Relaxed structures: amorphous SiO2/HfO2 with an oxide layer of 75% C and 25% Cs

Each slab has the added oxide between SiO2 below and HfO2 above. Learned potentials melted, quenched and relaxed it. DFT then relaxed only its middle, for up to 12 steps.

A slab (C6Cs2Hf24O109Si24), relaxed in r2SCAN:
165
Lattice="10.5 0 0 0 10.5 0 0 0 31" pbc="T T F"
O 0.493 5.216 5.452
O 2.573 7.153 5.64
O 10.473 7.84 5.895
O 10.097 2.412 6.055
Si 1.056 6.641 6.077
O 5.292 7.533 6.159
O 3.752 9.564 6.192
O 7.954 8.522 6.305
Si 0.107 3.94 6.444
O 7.368 5.939 6.519
Si 3.743 7.962 6.492
O 5.491 1.182 6.658
Si 6.806 7.455 6.775
Si 9.496 8.738 6.847
O 10.063 10.273 6.782
O 2.925 1.389 6.931
Si 4.159 0.345 7.084
O 1.523 3.655 7.148
O 8.011 1.134 7.192
Si 9.605 1.288 7.164
O 6.892 3.44 7.312
O 9.396 4.462 7.381
Si 7.82 4.749 7.545
Si 6.64 1.864 7.589
O 1.114 6.364 7.669
Si 2.595 2.684 7.821
O 3.906 3.559 8.141
O 3.295 7.754 8.056
O 6.683 7.696 8.387
O 9.544 8.254 8.408
O 5.128 5.672 8.608
O 4.412 10.347 8.62
O 10.08 1.79 8.658
Si 2.109 6.927 8.801
O 1.636 10.059 8.874
O 7.615 5.301 9.063
O 6.284 1.548 9.155
O 2.072 2.208 9.258
Si 4.027 4.717 9.261
Si 6.416 6.373 9.271
O 2.72 5.624 9.53
C 2.217 9.802 9.846
Si 5.268 0.488 9.862
Si 0.588 2.208 9.864
O 1.134 7.634 9.882
Si 10.039 7.998 9.921
O 0.369 3.639 10.641
O 4.447 4.138 10.699
O 9.277 6.775 10.692
O 6.024 9.855 10.75
O 6.104 6.726 10.778
O 2.794 9.508 10.807
O 4.291 1.288 10.875
O 9.765 9.285 10.87
O 0.634 1.094 11.018
Si 0.789 4.065 12.182
Si 4.001 4.293 12.25
O 2.369 4.529 12.326
Si 9.199 6.467 12.294
Si 6.132 6.597 12.376
Si 6.253 9.662 12.37
Si 4.09 1.299 12.49
Si 9.398 9.421 12.464
Si 0.952 1.147 12.607
O 10.252 5.257 12.638
O 7.851 9.912 12.626
O 7.658 6.06 12.736
O 4.972 5.511 12.83
O 2.547 0.919 12.889
O 5.909 8.134 12.87
O 4.362 2.859 12.959
O 5.231 0.259 13.059
O 0.58 2.687 13.063
O 9.561 7.882 13.051
O 10.452 10.472 13.165
Cs 7.331 3.322 14.588
O 2.373 7.376 14.572
C 2.043 6.33 14.954
O 1.628 5.296 15.285
O 7.767 0.259 15.601
O 9.888 3.291 16.294
O 6.14 1.471 16.534
O 5.261 4.124 16.477
C 7.341 0.909 16.562
O 4.164 6.079 16.561
C 10.425 2.366 16.76
C 4.423 4.982 17.042
O 4.234 9.011 16.954
Cs 10.267 8.222 17.084
C 5.303 8.599 17.119
O 0.487 1.437 17.159
O 6.386 8.206 17.286
O 8.074 1.176 17.609
Hf 5.079 2.548 17.958
O 3.399 1.674 18.145
O 3.919 4.47 18.172
O 8.829 6.603 19.046
O 1.623 6.676 18.984
O 9.157 3.211 19.339
O 5.687 1.312 19.43
O 6.6 3.441 19.381
O 1.239 10.077 19.517
Hf 7.842 1.588 19.613
O 1.629 3.082 19.648
O 7.185 9.951 19.631
O 6.468 6.409 19.731
Hf 2.58 1.168 19.911
Hf 8.122 4.913 19.917
Hf 2.454 5.05 19.898
Hf 2.344 8.286 19.942
Hf 7.74 8.067 19.973
O 3.861 9.696 19.996
O 3.56 6.855 20.592
O 9.409 1.198 20.837
O 4.206 4.469 20.83
O 9.236 8.655 21.023
Hf 5.514 10.289 20.962
Hf 0.074 3.155 21.091
Hf 5.455 2.976 21.211
O 4.07 1.466 21.286
Hf 5.297 6.277 21.265
Hf 0.048 10.072 21.263
O 9.32 4.665 21.395
O 6.293 8.298 21.508
O 1.356 1.311 21.618
O 6.816 1.406 21.608
O 1.49 4.713 21.572
O 1.506 8.535 21.646
O 6.662 4.716 21.665
O 0.245 3.072 23.287
O 5.493 3.078 23.297
O 0.242 6.572 23.288
O 5.493 6.574 23.297
O 0.244 10.071 23.29
O 5.493 10.074 23.295
O 2.774 3.069 23.491
O 8.024 3.071 23.482
O 2.774 6.572 23.492
O 8.02 6.568 23.489
O 2.773 10.071 23.494
O 8.023 10.07 23.481
Hf 1.661 1.32 23.776
Hf 6.908 1.32 23.772
Hf 1.661 4.82 23.773
Hf 6.906 4.818 23.78
Hf 1.66 8.32 23.775
Hf 6.908 8.32 23.774
Hf 4.246 3.07 24.883
Hf 9.496 3.068 24.872
Hf 4.246 6.571 24.884
Hf 9.497 6.567 24.873
Hf 4.247 10.07 24.882
Hf 9.494 10.068 24.873
O 0.292 1.323 25.247
O 5.543 1.324 25.249
O 0.292 4.818 25.244
O 0.293 8.317 25.247
O 3.101 1.321 25.308
O 8.35 1.318 25.296
O 3.1 4.821 25.303
O 5.543 4.821 25.259
O 8.351 4.816 25.301
O 3.102 8.321 25.307
O 5.545 8.323 25.253
O 8.352 8.321 25.296

A slab (C6Cs2Hf24O109Si24), relaxed in r2SCAN:
165
Lattice="10.5 0 0 0 10.5 0 0 0 30" pbc="T T F"
O 1.396 0.926 5.058
O 4.021 1.155 5.099
O 2.792 8.955 5.104
O 6.609 2.054 5.253
O 0.823 3.657 5.363
Si 2.76 0.124 5.518
O 9.337 1.757 5.505
O 4.731 3.863 5.628
O 4.261 6.503 5.555
Si 0.438 2.083 5.748
Si 5.057 2.26 5.786
Si 2.963 7.455 5.935
O 1.676 6.366 5.952
O 9.622 5.495 6.164
Si 7.914 2.068 6.258
Si 0.707 5.04 6.302
Si 5.08 5.308 6.353
O 6.716 5.609 6.366
Si 8.201 5.135 6.935
O 8.079 3.522 6.962
O 2.84 0.066 7.137
O 0.707 1.94 7.33
O 7.493 1.018 7.449
O 5.08 1.998 7.399
O 3.342 8.028 7.412
O 5.368 9.921 7.712
O 1.086 4.467 7.814
O 4.499 5.243 7.882
Si 3.788 9.513 7.905
Si 6.01 0.874 8.128
O 8.447 5.785 8.392
Si 0.792 3.009 8.533
O 9.952 3.15 9.436
O 3.38 9.697 9.432
O 1.923 2.404 9.539
Si 4.541 5.51 9.467
O 4.705 7.127 9.635
O 9.583 7.986 9.586
O 6.158 1.133 9.739
Si 9.094 6.444 9.672
O 10.479 5.703 10.103
O 3.173 5.003 10.184
O 5.698 4.7 10.309
O 6.385 8.882 10.73
O 7.934 6.396 10.817
O 1.167 9.021 10.822
Si 2.663 9.607 10.862
Si 9.649 2.913 11.03
Si 5.04 7.985 10.965
Si 10.181 8.453 11.047
Si 1.787 1.932 11.096
O 8.164 2.339 11.065
Si 6.762 1.566 11.207
O 2.595 0.595 11.456
O 0.226 1.783 11.496
O 9.064 9.531 11.519
Si 2.906 4.608 11.74
Si 0.19 5.649 11.73
O 3.746 8.695 11.655
O 5.806 2.645 11.947
Si 5.707 4.256 11.904
Si 7.499 9.308 11.886
O 2.418 3.099 11.987
O 9.87 4.242 11.977
O 5.491 6.886 12.04
O 10.22 7.182 12.107
O 6.95 0.301 12.225
O 1.726 5.584 12.227
Si 7.079 6.569 12.175
O 4.281 4.657 12.586
O 6.922 5.026 12.723
O 7.537 7.985 12.894
O 1.568 8.916 13.77
O 9.066 2.346 14.204
C 2.334 8.186 14.25
O 0.175 5.2 14.655
O 3.112 7.47 14.734
C 8.511 3.136 14.851
O 7.931 3.9 15.502
Cs 2.388 3.293 15.64
C 0.181 6.015 15.593
O 6.838 9.887 15.622
O 3.3 0.016 15.658
O 9.786 7.002 15.695
C 7.471 0.16 16.216
Cs 6.728 6.656 16.315
C 3.844 9.962 16.504
O 1.041 6.015 16.584
O 5.362 1.873 16.67
O 8.127 0.92 16.803
O 4.897 3.993 17.241
O 4.417 9.351 17.326
C 5.418 2.81 17.457
O 1.266 9.142 17.546
Hf 10.451 7.698 17.57
O 8.748 8.7 17.768
O 5.946 2.745 18.685
O 10.411 6.254 19.021
O 3.094 0.739 19.11
O 10.018 0.709 19.149
O 10.39 3.39 19.058
O 6.263 5.75 19.07
O 2.897 3.4 19.151
O 3.115 5.905 19.18
O 6.536 0.082 19.288
Hf 1.312 10.138 19.303
Hf 4.723 4.478 19.357
Hf 8.493 9.828 19.427
Hf 1.292 4.609 19.562
Hf 4.618 9.915 19.634
O 10.423 8.787 19.968
O 2.747 8.86 20.041
O 5.099 8.134 20.371
O 8.04 8.151 20.455
Hf 9.978 2.181 20.622
Hf 6.604 1.849 20.666
O 8.143 2.987 20.656
Hf 6.611 6.746 20.704
Hf 3.229 7.083 20.75
Hf 2.977 2.09 20.756
Hf 9.853 7.047 20.79
O 4.852 3.072 20.88
O 1.336 0.706 21.142
O 1.3 3.315 21.15
O 4.711 0.533 21.223
O 8.294 0.51 21.198
O 4.777 5.732 21.229
O 1.307 6.099 21.177
O 8.346 5.779 21.257
O 3.055 1.765 22.87
O 6.545 1.766 22.871
O 10.045 1.765 22.868
O 3.053 7.014 22.869
O 6.547 7.016 22.869
O 10.049 7.016 22.868
O 3.051 4.484 23.059
O 6.553 4.486 23.061
O 10.049 4.485 23.057
O 3.049 9.736 23.068
O 6.543 9.735 23.07
O 10.045 9.736 23.071
Hf 1.301 5.599 23.346
Hf 4.802 5.602 23.346
Hf 8.301 5.6 23.347
Hf 1.297 0.347 23.352
Hf 8.294 0.348 23.355
Hf 4.797 0.352 23.358
Hf 3.049 3.013 24.453
Hf 6.549 3.014 24.455
Hf 10.047 3.012 24.451
Hf 3.047 8.26 24.457
Hf 6.544 8.26 24.459
Hf 10.046 8.259 24.457
O 1.297 1.713 24.824
O 4.798 1.717 24.834
O 8.294 1.714 24.827
O 1.297 6.96 24.824
O 4.798 6.962 24.828
O 8.298 6.962 24.826
O 1.298 4.155 24.871
O 4.8 4.16 24.872
O 8.302 4.158 24.877
O 1.297 9.403 24.88
O 4.794 9.407 24.886
O 8.293 9.404 24.882

A slab (C6Cs2Hf24O109Si24), relaxed in r2SCAN:
165
Lattice="10.5 0 0 0 10.5 0 0 0 30" pbc="T T F"
O 1.267 0.123 5.039
O 0.49 7.967 5.144
O 6.557 0.323 5.234
O 2.345 2.781 5.211
O 9.202 10.196 5.28
O 3.813 0.568 5.351
O 9.549 5.747 5.532
O 5.148 8.707 5.64
Si 0.176 9.542 5.611
Si 2.338 1.19 5.669
O 1.743 5.409 5.697
O 7.135 4.186 5.857
O 4.388 4.452 5.924
Si 0.481 6.482 5.929
Si 5.132 10.328 5.896
O 7.004 6.656 5.953
Si 2.765 4.144 6.066
Si 8.097 5.47 6.233
Si 7.849 10.387 6.165
Si 6.256 7.944 6.571
Si 5.749 4.013 6.748
O 7.51 8.94 6.835
O 0.181 9.492 7.226
O 1.971 1.234 7.252
O 5.652 2.505 7.302
O 7.8 0.941 7.426
O 5.297 0.058 7.522
O 0.517 6.892 7.503
O 2.685 3.723 7.637
O 8.501 5.274 7.808
O 5.387 7.601 7.902
Si 6.307 1.23 8.073
O 5.978 4.854 8.138
Si 0.326 8.301 8.294
Si 2.272 2.344 8.382
Si 7.357 5.163 8.956
O 1.616 8.742 9.178
O 9.593 8.087 9.325
O 3.378 1.682 9.37
O 1.107 2.884 9.404
Si 5.605 7.325 9.457
O 6.402 1.244 9.682
O 7.034 6.575 9.668
O 4.349 6.472 9.979
O 7.75 4.114 10.109
O 5.783 8.68 10.324
O 2.358 4.971 10.703
Si 1.469 3.61 10.83
Si 1.744 8.959 10.781
Si 3.199 1.29 10.942
Si 9.596 7.938 10.955
Si 3.247 6.26 11.133
O 2.526 10.329 11.123
Si 6.198 1.216 11.306
O 9.898 6.428 11.421
O 2.459 7.646 11.353
O 0.264 8.979 11.454
O 4.627 1.364 11.648
O 2.307 2.457 11.646
O 8.216 8.437 11.577
O 0.182 3.946 11.69
Si 7.333 4.038 11.695
Si 6.646 8.755 11.705
O 6.084 5.019 11.948
O 6.982 2.47 11.957
O 6.621 10.341 12.059
Si 9.987 5.188 12.521
O 3.906 6.034 12.589
O 8.477 4.563 12.698
O 6.052 7.642 12.738
Si 5.486 6.088 13.06
O 0.142 5.545 13.894
O 9.097 0.805 13.958
C 10.141 1.28 14.129
O 0.698 1.742 14.325
Cs 2.723 4.13 14.376
O 5.678 5.675 14.551
Cs 8.167 6.991 15.116
O 0.021 9.187 15.684
O 3.61 0.888 15.87
O 5.406 3.258 15.98
O 9.494 3.876 16.376
C 0.787 8.754 16.433
C 2.676 1.048 16.527
C 6.001 4.097 16.502
C -0.001 4.298 16.737
O 1.028 4.73 17.105
O 6.632 4.86 17.128
O 1.706 1.229 17.162
O 1.583 8.305 17.163
O 7.038 8.945 17.285
O 7.291 0.703 17.494
C 7.533 9.99 17.784
O 8.269 9.772 18.879
O 2.751 3.071 19.201
O 5.512 3.097 19.202
O 7.997 3.158 19.183
O 8.025 6.522 19.17
O 2.76 6.551 19.207
O 5.537 6.556 19.239
O 2.834 10.075 19.206
O 0.288 3.051 19.27
O 0.301 6.582 19.277
O 0.36 10.065 19.274
O 5.726 10.091 19.395
Hf 6.757 1.485 19.472
Hf 6.797 8.198 19.507
Hf 1.609 1.314 19.618
Hf 1.587 4.822 19.602
Hf 6.85 4.846 19.588
Hf 1.635 8.309 19.606
Hf 4.151 3.075 20.741
Hf 9.404 3.063 20.711
Hf 4.163 6.562 20.733
Hf 9.416 6.573 20.725
Hf 9.48 10.04 20.735
Hf 4.222 10.073 20.741
O 8.29 1.228 20.779
O 8.276 8.352 20.93
O 3.038 1.319 21.033
O 3.022 4.815 21.031
O 8.29 4.829 21.025
O 3.053 8.32 21.018
O 0.304 1.301 21.21
O 5.557 1.397 21.19
O 0.309 4.811 21.192
O 5.564 4.811 21.183
O 0.326 8.325 21.204
O 5.561 8.267 21.185
O 4.411 3.072 22.875
O 9.665 3.066 22.87
O 4.409 6.566 22.861
O 9.657 6.57 22.874
O 4.412 10.061 22.869
O 9.658 10.06 22.876
O 1.689 3.064 23.069
O 6.938 3.068 23.064
O 1.683 6.566 23.062
O 6.936 6.568 23.073
O 1.686 10.064 23.064
O 6.937 10.069 23.077
Hf 0.574 1.314 23.355
Hf 5.825 1.318 23.359
Hf 0.573 4.815 23.353
Hf 5.822 4.819 23.354
Hf 0.568 8.315 23.358
Hf 5.824 8.317 23.354
Hf 3.159 6.565 24.445
Hf 3.157 3.065 24.458
Hf 8.409 3.068 24.453
Hf 8.407 6.567 24.461
Hf 3.157 10.062 24.451
Hf 8.409 10.066 24.463
O 4.451 1.315 24.827
O 9.702 1.317 24.826
O 4.451 4.822 24.826
O 9.702 4.819 24.826
O 4.45 8.312 24.822
O 9.701 8.318 24.836
O 2.011 1.313 24.882
O 7.262 1.324 24.887
O 2.011 4.817 24.879
O 7.26 4.816 24.883
O 2.01 8.315 24.878
O 7.259 8.318 24.888

A slab (C6Cs2Hf24O109Si24), relaxed in r2SCAN:
165
Lattice="10.5 0 0 0 10.5 0 0 0 31" pbc="T T F"
O 7.506 3.908 5.388
O 5.923 6.235 5.578
O 10.264 2.8 5.666
Si 6.281 4.722 6.149
Si 8.931 3.667 6.174
O 4.933 3.802 6.221
O 3.517 6.931 6.207
O 5.306 8.948 6.22
O 1.143 0.468 6.296
O 2.437 2.69 6.302
Si 5.055 7.336 6.443
O 4.754 1.205 6.513
O 9.44 5.187 6.484
Si 0.943 2.064 6.581
O 1.452 8.335 6.702
Si 3.985 2.627 6.85
O 1.377 5.684 7.027
Si 2.263 7.018 7.21
Si 4.836 10.209 7.178
Si 1.723 9.815 7.281
O 8.547 2.899 7.557
O 6.855 5.044 7.639
O 3.308 9.922 7.606
Si 10.419 5.594 7.705
O 5.298 7.05 8.031
O 0.447 2.175 8.151
O 3.798 2.827 8.455
O 10.167 6.987 8.482
O 5.816 10.239 8.484
Si 6.586 6.3 8.623
Si 9.658 3 8.736
O 7.691 7.498 8.688
O 1.031 9.946 8.702
O 2.628 7.058 8.79
O 10.247 4.505 8.888
Si 9.068 7.549 9.533
Si 5.966 0.29 10.001
O 5.591 1.872 10.037
Si 4.172 2.653 10.011
O 9.6 8.958 10.05
O 8.857 2.702 10.09
O 6.535 5.618 10.076
Si 0.614 9.509 10.169
Si 2.64 7.138 10.4
O 7.433 0.079 10.687
O 4.267 4.101 10.735
O 1.613 8.359 10.789
O 3.065 1.803 10.877
O 8.803 6.706 10.891
O 4.171 7.399 10.894
O 0.529 0.381 10.994
O 4.953 10.038 11.027
O 2.251 5.719 11.169
Si 7.465 5.932 11.369
Si 8.613 3.096 11.656
Si 3.36 4.748 11.932
O 8.053 4.566 11.992
Si 7.705 0.508 12.255
O 7.501 2.116 12.294
O 10.056 2.669 12.282
O 6.499 6.855 12.299
Si 4.89 7.16 12.348
Si 0.06 1.115 12.351
Si 2.88 1.821 12.513
Si 4.984 10.068 12.658
O 9.227 0.246 12.803
O 2.925 3.446 12.84
O 4.192 5.781 12.896
O 4.028 0.812 13.131
O 1.484 1.241 13.127
O 6.527 10.344 13.147
O 4.614 8.556 13.16
O 0.378 8.319 13.734
O 0.371 5.997 13.824
C 0.368 7.157 13.777
O 5.745 6.481 15.325
O 8.224 8.005 15.32
C 8.286 9.091 15.761
C 5.514 5.491 15.866
O 8.395 10.18 16.194
O 5.279 4.487 16.401
O 1.918 9.309 16.903
O 8.766 3.62 17.313
O 5.646 9.207 17.314
O 8.267 5.801 17.659
C 8.184 4.508 17.914
Cs 6.438 1.543 17.964
C 1.477 9.135 17.951
C 5.202 8.536 18.241
O 5.541 7.266 18.428
O 7.344 4.28 18.943
O 0.985 8.937 18.994
O 4.342 9.024 19.124
Cs 0.787 3.948 19.256
Hf 7.223 6.523 19.299
O 7.843 8.311 19.683
O 9.099 2.627 20.709
O 8.82 5.696 20.658
O 2.413 0.274 20.828
O 2.971 2.836 20.767
O 2.805 5.557 20.833
O 6.062 5.64 20.834
O 6.033 0.288 20.883
O 5.919 3.007 20.945
Hf 4.202 9.675 21.069
O 9.495 10.31 21.098
Hf 7.726 3.933 21.152
Hf 4.248 4.176 21.347
Hf 7.57 9.43 21.315
Hf 0.901 9.524 21.357
O 0.41 7.624 21.714
O 5.631 8.376 21.703
O 2.779 8.424 21.805
Hf 9.46 1.546 22.401
Hf 2.498 1.734 22.408
Hf 9.464 6.437 22.433
Hf 2.285 6.559 22.378
Hf 5.961 1.616 22.539
O 0.693 2.501 22.499
O 7.963 7.843 22.523
Hf 6.143 6.699 22.574
O 7.72 2.685 22.799
O 4.238 0.261 22.86
O 4.245 2.886 22.935
O 7.695 5.293 22.945
O 4.272 5.68 22.93
O 0.796 0.005 23.005
O 7.641 0.177 22.978
O 0.67 5.431 22.98
O 2.47 1.34 24.632
O 5.971 1.344 24.632
O 9.472 1.339 24.634
O 2.469 6.588 24.616
O 5.967 6.592 24.616
O 9.473 6.588 24.62
O 2.47 4.058 24.817
O 5.972 4.063 24.819
O 9.474 4.059 24.815
O 2.47 9.313 24.824
O 5.972 9.317 24.827
O 9.47 9.313 24.823
Hf 0.723 5.175 25.098
Hf 4.22 5.174 25.098
Hf 7.724 5.175 25.096
Hf 0.721 10.427 25.115
Hf 4.221 10.427 25.114
Hf 7.722 10.428 25.117
Hf 2.471 2.59 26.215
Hf 5.972 2.592 26.214
Hf 9.473 2.593 26.214
Hf 2.469 7.834 26.205
Hf 5.97 7.835 26.205
Hf 9.47 7.836 26.207
O 0.724 1.293 26.591
O 4.222 1.293 26.59
O 7.722 1.295 26.591
O 0.721 3.737 26.633
O 4.22 3.736 26.631
O 7.724 3.737 26.629
O 0.724 6.539 26.575
O 4.219 6.538 26.573
O 7.719 6.54 26.569
O 0.718 8.98 26.637
O 4.219 8.979 26.635
O 7.721 8.981 26.639

A slab (C6Cs2Hf24O109Si24), relaxed in r2SCAN:
165
Lattice="10.5 0 0 0 10.5 0 0 0 30" pbc="T T F"
O 0.204 5.249 5.043
O 2.096 7.242 5.176
O 9.776 2.42 5.297
O 7.091 1.838 5.443
O 10 7.893 5.398
O 7.37 8.236 5.381
O 4.869 7.239 5.512
O 8.949 10.359 5.506
Si 0.604 6.722 5.663
Si 8.625 1.405 5.929
Si 10.411 3.842 5.879
O 4.255 3.054 6.048
Si 3.409 7.758 6.021
Si 8.78 8.806 5.979
O 3.461 9.398 6.045
Si 6.324 7.329 6.233
Si 5.748 2.313 6.33
O 7.015 5.874 6.423
O 1.421 3.504 6.462
O 9.135 4.276 6.792
O 5.224 0.851 6.852
O 2.651 1.291 7.038
Si 2.862 2.906 6.969
Si 3.783 0.12 7.076
O 6.499 3.457 7.202
Si 7.624 4.631 7.247
O 0.657 6.54 7.28
O 3.221 7.095 7.499
O 8.755 1.414 7.572
O 8.639 8.682 7.628
O 6.136 8.044 7.697
Si 1.826 6.92 8.322
O 3.176 3.6 8.428
O 3.758 9.966 8.537
Si 7.291 8.768 8.587
O 7.843 4.937 8.81
O 7.026 10.352 8.835
Si 8.125 1.029 9.026
O 1.554 8.39 8.961
O 1.931 5.731 9.391
O 7.379 2.358 9.58
Si 2.745 9.307 9.586
Si 2.761 4.4 9.787
Si 7.806 3.864 10.005
O 9.196 0.493 10.145
O 7.312 8.092 10.065
O 2.104 0.002 10.46
O 3.649 8.313 10.479
O 1.849 3.419 10.707
O 9.216 3.714 10.801
O 3.983 4.902 10.757
O 6.742 4.507 11.01
Si 7.124 8.269 11.683
Si 9.231 0.203 11.764
Si 1.852 0.073 12.058
O 0.446 7.074 12.076
Si 3.969 8.323 12.058
O 8.163 9.488 12.116
O 5.585 8.642 12.163
Si 1.805 3.166 12.313
O 7.433 6.781 12.34
O 0.243 10.285 12.268
Si 9.258 3.246 12.365
Si 3.999 5.248 12.366
Si 6.983 5.199 12.445
O 8.863 1.653 12.469
O 2.155 1.589 12.595
O 3.631 6.829 12.623
O 2.928 9.467 12.69
O 0.293 3.459 12.869
O 2.879 4.212 12.988
O 8.183 4.265 13.129
O 5.474 5.067 13.064
C 0.419 6.754 13.194
O 0.392 6.427 14.304
O 10.287 1.538 15.341
C 0.837 1.049 15.418
O 1.884 0.544 15.471
O 1.743 8.291 16.526
Cs 4.881 1.074 16.706
Cs 9.513 4.338 16.679
O 4.963 7.756 16.718
O 2.524 3.291 16.995
O 9.113 7.336 17.03
C 5.688 6.935 17.099
O 6.416 6.067 17.402
O 7.766 1.99 17.529
C 1.785 8.879 17.481
O 6.742 3.056 17.551
O 7.702 8.901 17.831
C 2.797 4.085 17.912
O 2.551 5.356 17.903
C 8.49 7.883 17.921
O 3.324 3.613 19.059
O 8.53 7.377 19.211
Hf 7.271 2.429 19.441
O 8.463 4.285 19.429
O 3.121 0.606 19.504
O 5.863 0.611 19.486
O 3.14 7.731 19.535
O 0.626 0.633 19.603
O 8.369 0.587 19.571
O 0.811 4.113 19.638
O 0.654 7.674 19.569
O 5.924 4.206 19.68
O 5.988 7.618 19.669
Hf 1.886 6.042 19.796
Hf 7.128 9.51 19.812
Hf 1.866 2.268 19.943
Hf 7.131 5.817 19.952
Hf 1.958 9.425 19.964
Hf 9.773 4.146 21.031
Hf 9.698 0.65 21.066
Hf 4.558 0.665 21.06
Hf 4.59 4.046 21.117
O 3.399 5.751 21.06
Hf 4.534 7.647 21.067
Hf 9.798 7.619 21.096
O 8.662 2.454 21.151
O 8.603 9.256 21.204
O 3.322 2.417 21.307
O 8.6 5.944 21.341
O 3.383 9.408 21.385
O 5.865 2.341 21.512
O 0.658 5.932 21.508
O 0.639 9.369 21.542
O 5.879 9.429 21.51
O 0.633 2.353 21.555
O 5.873 5.885 21.586
O 4.733 0.633 23.206
O 9.984 0.634 23.204
O 4.733 4.133 23.207
O 9.984 4.132 23.202
O 4.733 7.632 23.203
O 9.982 7.639 23.204
O 2.012 0.637 23.399
O 7.262 0.631 23.404
O 2.012 4.136 23.401
O 7.26 4.13 23.401
O 2.011 7.638 23.396
O 7.261 7.634 23.402
Hf 0.898 2.386 23.687
Hf 6.146 2.38 23.69
Hf 0.897 5.888 23.684
Hf 6.147 5.882 23.689
Hf 0.894 9.387 23.685
Hf 6.147 9.383 23.69
Hf 3.481 0.634 24.79
Hf 8.734 0.632 24.792
Hf 3.483 4.135 24.792
Hf 8.734 4.131 24.788
Hf 3.481 7.636 24.787
Hf 8.733 7.635 24.79
O 2.336 2.387 25.216
O 4.778 2.383 25.164
O 7.587 2.383 25.218
O 10.029 2.386 25.16
O 2.337 5.888 25.211
O 4.779 5.887 25.163
O 7.589 5.882 25.212
O 10.03 5.887 25.157
O 2.33 9.387 25.215
O 4.772 9.383 25.158
O 7.582 9.383 25.223
O 10.025 9.387 25.16

A slab (C6Cs2Hf24O109Si24), relaxed in r2SCAN:
165
Lattice="10.5 0 0 0 10.5 0 0 0 30" pbc="T T F"
O 7.592 0.254 5.078
O 5.003 0.852 5.068
O 8.409 8.034 5.083
O 10.147 10.115 5.304
O 2.281 0.068 5.354
O 4.732 4.597 5.518
O 7.334 5.437 5.455
O 6.743 2.852 5.623
Si 8.635 9.6 5.605
Si 6.46 1.243 5.738
O 3.147 2.494 5.821
O 2.041 4.934 5.791
Si 3.574 0.929 5.866
O 9.927 5.965 5.888
Si 8.407 6.592 5.914
Si 6.264 4.363 6.073
Si 3.355 4.049 6.206
Si 0.918 10.482 6.252
Si 0.693 5.272 6.659
O 0.814 1.424 6.975
O 8.428 9.501 7.215
O 3.861 0.274 7.342
O 6.341 0.931 7.331
O 0.218 3.897 7.324
O 7.872 6.981 7.406
O 5.873 8.886 7.522
O 0.94 9.397 7.456
O 6.105 4.55 7.705
O 3.555 4.084 7.832
O 1.153 6.205 7.887
Si 7.405 8.448 7.91
Si 5.293 10.36 7.983
Si 0.314 2.493 8.065
O 9.287 2.164 8.458
Si 4.897 4.13 8.745
Si 0.514 9.32 9.015
O 5.315 2.667 9.275
Si 0.823 6.48 9.429
O 10.463 7.855 9.424
O 9.817 10.304 9.441
O 1.17 2.336 9.473
O 7.565 8.579 9.493
O 5.147 10.344 9.594
Si 9.021 1.172 9.702
O 7.437 1.083 9.898
O 1.86 9.665 9.856
O 4.71 5.076 10.045
O 0.074 5.27 10.205
O 2.196 6.774 10.24
Si 6.449 2.291 10.361
O 7.951 6.185 10.534
O 7.361 3.561 10.692
Si 7.258 7.621 10.727
O 5.662 7.37 10.83
O 9.643 1.803 11.055
Si 0.736 2.094 11.062
Si 5.165 0.095 11.193
Si 5.035 5.973 11.369
Si 2.195 9.915 11.416
Si 7.689 4.911 11.511
O 5.6 1.614 11.566
O 1.438 0.813 11.787
Si 0.144 4.861 11.81
O 3.732 10.229 11.756
O 0.962 3.454 11.896
Si 2.24 6.935 11.862
O 6.174 9.624 12.02
O 7.95 8.345 12.055
O 6.249 5.267 12.243
O 3.717 6.336 12.245
O 1.942 8.508 12.219
O 9.088 4.713 12.297
O 1.064 6.014 12.5
C 7.429 9.504 12.481
O 7.987 10.281 13.198
O 4.417 4.035 14.608
O 4.301 8.411 14.57
C 4.578 9.521 14.693
O 4.821 0.15 14.776
O 10.439 3.924 14.762
O 9.762 6.085 14.77
C 10.098 4.952 15.322
C 4.227 4.859 15.404
Cs 7.618 1.907 15.679
O 7.247 5.067 15.926
O 7.11 8.013 15.905
O 3.99 5.675 16.202
Cs 2.291 1.748 16.359
Hf 8.948 6.974 16.507
O 9.866 8.655 16.619
O 10.007 5.047 16.663
C 6.785 8.499 17.035
C 6.943 4.991 17.133
O 5.753 9.201 17.243
O 5.996 4.28 17.622
O 7.716 5.709 17.964
O 7.629 8.222 18.02
O 0.53 0.167 18.432
O 3.249 10.168 18.433
O 0.533 3.232 18.513
O 3.261 3.658 18.452
O 9.885 6.897 18.452
O 8.442 0.164 18.583
O 8.454 3.229 18.621
O 3.015 6.921 18.592
O 5.545 6.903 18.61
Hf 9.754 9.014 18.616
Hf 9.752 4.879 18.809
Hf 4.364 5.241 18.88
Hf 4.334 8.58 18.857
Hf 9.844 1.684 19.113
O 6.073 1.66 19.784
Hf 7.101 6.946 19.947
Hf 2.024 0.001 20.001
Hf 2.041 3.335 20.024
O 0.764 8.681 19.983
Hf 7.109 0.006 20.125
Hf 7.052 3.336 20.108
O 0.763 5.183 20.106
O 5.917 8.871 20.12
O 5.932 5.029 20.215
Hf 1.748 6.943 20.152
O 8.483 8.614 20.428
O 0.727 1.654 20.501
O 3.199 1.667 20.53
O 8.495 5.244 20.457
O 8.486 1.678 20.65
O 3.241 5.19 20.573
O 3.228 8.65 20.576
O 2.092 3.424 22.179
O 7.34 3.427 22.19
O 2.089 6.928 22.183
O 7.336 6.929 22.196
O 2.087 10.419 22.179
O 7.335 10.422 22.192
O 4.621 3.423 22.38
O 9.868 3.425 22.384
O 4.619 6.923 22.377
O 9.865 6.925 22.384
O 4.616 10.421 22.385
O 9.864 10.42 22.388
Hf 3.507 1.671 22.662
Hf 8.755 1.672 22.674
Hf 3.505 5.172 22.662
Hf 8.753 5.173 22.677
Hf 3.502 8.671 22.665
Hf 8.749 8.673 22.678
Hf 0.845 3.421 23.767
Hf 6.09 3.421 23.774
Hf 0.84 6.921 23.77
Hf 6.085 6.922 23.777
Hf 0.844 10.419 23.769
Hf 6.089 10.421 23.777
O 2.138 1.669 24.133
O 7.385 1.674 24.145
O 2.139 5.168 24.136
O 2.138 8.674 24.143
O 4.943 1.673 24.196
O 10.198 1.673 24.196
O 4.942 5.175 24.194
O 7.385 5.17 24.151
O 10.197 5.175 24.198
O 4.942 8.669 24.196
O 7.385 8.677 24.157
O 10.196 8.669 24.201
